Relaxed structures: Pa-3 PtP2(110) on P42/mnm SnO2(100)

1 cell of PtP2(110) on 3 of SnO2(100), with [001] along [01-1]; the film is strained by +1.9% and −2.8% in the plane and +0.6% along its normal. The learned potential PET-MAD placed the film on the substrate, for up to three pairs of terminations. DFT then relaxed up to 6 Å on each side of the interface, with the rest of the substrate held and the rest of the film rigid, and the same atoms of each slab alone.

The interface (48 O, 44 P, 22 Pt and 24 Sn atoms), relaxed in r2SCAN+rVV10:
138
Lattice="3.2048 4.7519 0 -6.4097 4.7519 0 0 0 56" pbc="T T F"
O -0.001 1.725 7.438
O -3.206 6.477 7.438
O -0.001 6.477 7.438
Sn -1.603 2.321 8.472
Sn -4.808 7.073 8.472
Sn -1.603 7.073 8.472
O -3.205 3.425 9.331
O 0 3.425 9.331
O -3.205 8.177 9.331
O -4.809 5.725 9.989
O -1.604 5.725 9.989
O 1.601 5.725 9.989
Sn -0.001 0.005 10.874
Sn -3.206 4.757 10.874
Sn -0.001 4.757 10.874
O -4.809 3.822 11.781
O -1.604 3.822 11.781
O 1.601 3.822 11.781
O 0 1.451 12.333
O -3.205 6.203 12.333
O 0 6.203 12.333
Sn -1.602 2.376 13.246
Sn 1.602 2.376 13.246
Sn -1.602 7.128 13.246
O -3.205 3.299 14.169
O 0 3.3 14.169
O -3.205 8.052 14.169
O -4.807 5.676 14.698
O -1.602 5.676 14.698
O 1.602 5.676 14.698
Sn 0 0 15.622
Sn -3.205 4.752 15.622
Sn 0 4.752 15.622
O -4.807 3.828 16.545
O -1.602 3.828 16.545
O 1.602 3.828 16.545
O 0 1.452 17.074
O -3.205 6.204 17.074
O 0 6.204 17.074
Sn -1.602 2.376 17.998
Sn 1.602 2.376 17.998
Sn -1.602 7.128 17.998
O -3.205 3.299 18.921
O 0 3.3 18.921
O -3.205 8.052 18.921
O -4.807 5.676 19.45
O -1.602 5.676 19.45
O 1.602 5.676 19.45
Sn 0 0 20.374
Sn -3.205 4.752 20.374
Sn 0 4.752 20.374
O -4.821 3.835 21.276
O -1.596 3.822 21.273
O 1.611 3.825 21.313
O 0.008 1.467 21.81
O -3.204 6.213 21.831
O -0.013 6.201 21.823
Sn -1.609 2.38 22.727
Sn -1.612 7.168 22.738
Sn -4.797 7.098 22.77
O -3.222 3.393 23.528
O 0.022 3.252 23.673
O -3.204 7.981 23.789
O 1.628 5.523 24.054
O -1.607 5.603 24.096
O -4.859 5.573 24.226
Sn -0.014 4.808 24.993
Sn -3.191 4.757 25.145
Sn 3.148 4.742 25.265
O -1.819 3.127 25.575
O -1.012 7.784 25.955
O 2.04 3.382 26.437
P -0.909 2.297 26.545
Pt 0.185 4.111 27.509
P -5.205 5.099 27.501
Pt -3.218 6.372 27.452
P -1.402 7.791 27.474
P 1.288 6.074 28.256
P -1.876 4.777 28.482
Pt -3.167 2.949 29.409
Pt -0.002 0.596 29.49
P 0.565 2.94 29.519
P -3.697 7.707 29.468
P -1.201 5.846 30.306
P -4.415 4.656 30.6
P -1.954 2.813 31.482
Pt 0.02 4.149 31.495
P 1.973 5.5 31.5
Pt -3.178 6.515 31.484
P -1.949 8.383 32.374
P 1.256 2.443 32.637
Pt 0.022 0.582 33.524
Pt -3.183 2.959 33.52
P -2.658 5.325 33.52
P -0.503 5.341 33.524
P 1.994 3.47 34.409
P -1.213 2.285 34.666
Pt 0.022 4.146 35.554
P -5.141 5.171 35.552
Pt -3.182 6.519 35.553
P -1.221 7.869 35.553
P 1.256 6.007 36.437
P -1.949 4.819 36.7
Pt 0.022 0.583 37.582
P 0.547 2.949 37.582
Pt -3.182 2.958 37.586
P -3.707 7.716 37.587
P -1.211 5.846 38.472
P -4.418 4.661 38.729
P -1.936 2.795 39.615
Pt 0.023 4.143 39.615
P 1.984 5.493 39.616
Pt -3.183 6.522 39.616
P -1.949 8.383 40.499
P 1.256 2.443 40.762
Pt 0.022 0.582 41.649
Pt -3.183 2.959 41.645
P -2.658 5.325 41.645
P -0.503 5.341 41.649
P 1.994 3.47 42.534
P -1.213 2.285 42.791
P -5.098 5.16 43.629
Pt 0.009 4.153 43.69
Pt -3.161 6.51 43.663
P -1.187 7.856 43.706
P 1.23 6.026 44.563
P -1.951 4.826 44.922
Pt 0.04 0.587 45.566
P -3.717 7.764 45.589
P 0.552 2.898 45.66
Pt -3.186 2.929 45.818
P -1.264 5.874 46.769
P -4.464 4.732 46.958
Pt 0.046 4.049 47.553
P 2.024 5.31 47.611
Pt -3.305 6.745 47.581
P -1.807 2.699 47.853
P -2.703 8.839 48.573

The strained slab of Pa-3 PtP2(110) alone (44 P and 22 Pt atoms), relaxed in r2SCAN+rVV10:
66
Lattice="3.2048 4.7519 0 -6.4097 4.7519 0 0 0 35.84" pbc="T T F"
P -0.527 1.827 6.906
P -1.382 7.936 7.613
Pt 0.139 3.929 7.939
P -5.227 5.332 7.86
Pt -3.244 6.611 7.959
P 1.294 5.956 8.56
P -1.934 4.792 8.729
Pt -3.199 3.004 9.69
P -3.704 7.788 9.826
Pt 0.01 0.602 9.91
P 0.572 2.926 9.91
P -1.223 5.855 10.572
P -4.397 4.663 10.941
P -1.981 2.832 11.789
Pt -0.003 4.176 11.83
Pt -3.174 6.525 11.815
P 1.942 5.527 11.866
P -1.956 8.399 12.71
P 1.249 2.459 12.974
Pt 0.016 0.598 13.86
Pt -3.19 2.975 13.856
P -2.665 5.341 13.856
P -0.509 5.357 13.861
P 1.987 3.486 14.745
P -1.22 2.301 15.003
Pt 0.015 4.162 15.89
P -5.148 5.187 15.888
Pt -3.188 6.535 15.889
P -1.228 7.885 15.89
P 1.249 6.023 16.773
P -1.956 4.835 17.036
Pt 0.015 0.599 17.919
Pt -3.189 2.974 17.922
P 0.54 2.965 17.918
P -3.714 7.732 17.923
P -1.218 5.862 18.808
P -4.425 4.677 19.065
P -1.943 2.811 19.951
Pt 0.016 4.159 19.952
P 1.977 5.509 19.952
Pt -3.19 6.538 19.953
P -1.956 8.399 20.835
P 1.249 2.459 21.099
Pt 0.016 0.598 21.985
Pt -3.19 2.975 21.981
P -2.665 5.341 21.981
P -0.509 5.357 21.986
P 1.987 3.486 22.87
P -1.22 2.301 23.128
Pt 0.002 4.169 24.026
P -5.104 5.175 23.966
Pt -3.168 6.526 24
P -1.194 7.872 24.042
P 1.223 6.042 24.899
P -1.958 4.842 25.259
Pt 0.033 0.603 25.902
P -3.724 7.78 25.925
P 0.545 2.914 25.997
Pt -3.192 2.945 26.155
P -1.271 5.89 27.105
P -4.471 4.748 27.294
Pt 0.039 4.065 27.889
P 2.017 5.326 27.948
Pt -3.312 6.761 27.917
P -1.814 2.715 28.19
P -2.71 8.855 28.909
